Relaxed crystal structures

Mg3BeS4 (P-43m), relaxed in r2SCAN:
{"group": "P-43m", "cell": {"a": 5.465}, "sites": [["Be", "1a", 0, 0, 0], ["Mg", "3c", 0, 0.5, 0.5], ["S", "4e", 0.2292, 0.2292, 0.2292]]}

Mg3BeS4 (I-42m), relaxed in r2SCAN:
{"group": "I-42m", "cell": {"a": 5.482, "c": 10.84}, "sites": [["Be", "2a", 0, 0, 0], ["Mg", "2b", 0, 0, 0.5], ["Mg", "4d", 0, 0.5, 0.25], ["S", "8i", 0.2257, 0.2257, 0.1151]]}

Mg3BeS4 (P-43m), relaxed in HSEsol:
{"group": "P-43m", "cell": {"a": 5.431}, "sites": [["Be", "1a", 0, 0, 0], ["Mg", "3c", 0, 0.5, 0.5], ["S", "4e", 0.2283, 0.2283, 0.2283]]}

Mg2BeS3 (Imm2), relaxed in r2SCAN:
{"group": "Imm2", "cell": {"a": 11.447, "b": 3.771, "c": 5.469}, "sites": [["Be", "2a", 0, 0, 0], ["Mg", "4c", 0.3381, 0, 0.0043], ["S", "2b", 0, 0.5, 0.2126], ["S", "4c", 0.1526, 0, 0.7821]]}

Mg3BeS4 (Pmn21), relaxed in r2SCAN:
{"group": "Pmn2_1", "cell": {"a": 7.756, "b": 6.711, "c": 6.264}, "sites": [["Mg", "4b", 0.2475, 0.329, 0.995], ["Mg", "2a", 0.5, 0.845, 0.9927], ["Be", "2a", 0, 0.8287, -0.0026], ["S", "4b", 0.2282, 0.679, 0.8859], ["S", "2a", 0, 0.1298, 0.8848], ["S", "2a", 0.5, 0.1769, 0.8367]]}

Mg3BeS4 (R3m), relaxed in r2SCAN:
{"group": "R3m", "cell": {"a": 3.66, "c": 35.786}, "sites": [["S", "3a", 0, 0, 0], ["Be", "3a", 0, 0, 0.6914], ["S", "3a", 0, 0, 0.746], ["Mg", "3a", 0, 0, 0.4475], ["S", "3a", 0, 0, 0.1616], ["Mg", "3a", 0, 0, 0.8658], ["S", "3a", 0, 0, 0.5796], ["Mg", "3a", 0, 0, 0.2838]]}

MgBeS2 (P41212), relaxed in r2SCAN:
{"group": "P4_12_12", "cell": {"a": 6.276, "c": 7.637}, "sites": [["Be", "4a", 0.1773, 0.1773, 0], ["Mg", "4a", 0.8273, 0.8273, 0], ["S", "8b", 0.3366, 0.2835, 0.7734]]}

MgBeS2 (Pca21), relaxed in r2SCAN:
{"group": "Pca2_1", "cell": {"a": 6.345, "b": 7.569, "c": 12.109}, "sites": [["Be", "4a", 0.8945, 0.875, 0], ["Mg", "4a", 0.9048, 0.3744, 0.9997], ["Be", "4a", 0.2399, 0.3756, 0.2502], ["Mg", "4a", 0.2379, 0.8729, 0.2482], ["S", "4a", 0.8789, 0.851, 0.1761], ["S", "4a", 0.9201, 0.4004, 0.1997], ["S", "4a", 0.2415, 0.3519, 0.425], ["S", "4a", 0.2813, 0.8975, 0.4498]]}

MgBeS2 (I-42d), relaxed in HSEsol:
{"group": "I-42d", "cell": {"a": 5.334, "c": 9.985}, "sites": [["Mg", "4a", 0, 0, 0], ["Be", "4b", 0, 0, 0.5], ["S", "8d", 0.3004, 0.25, 0.125]]}
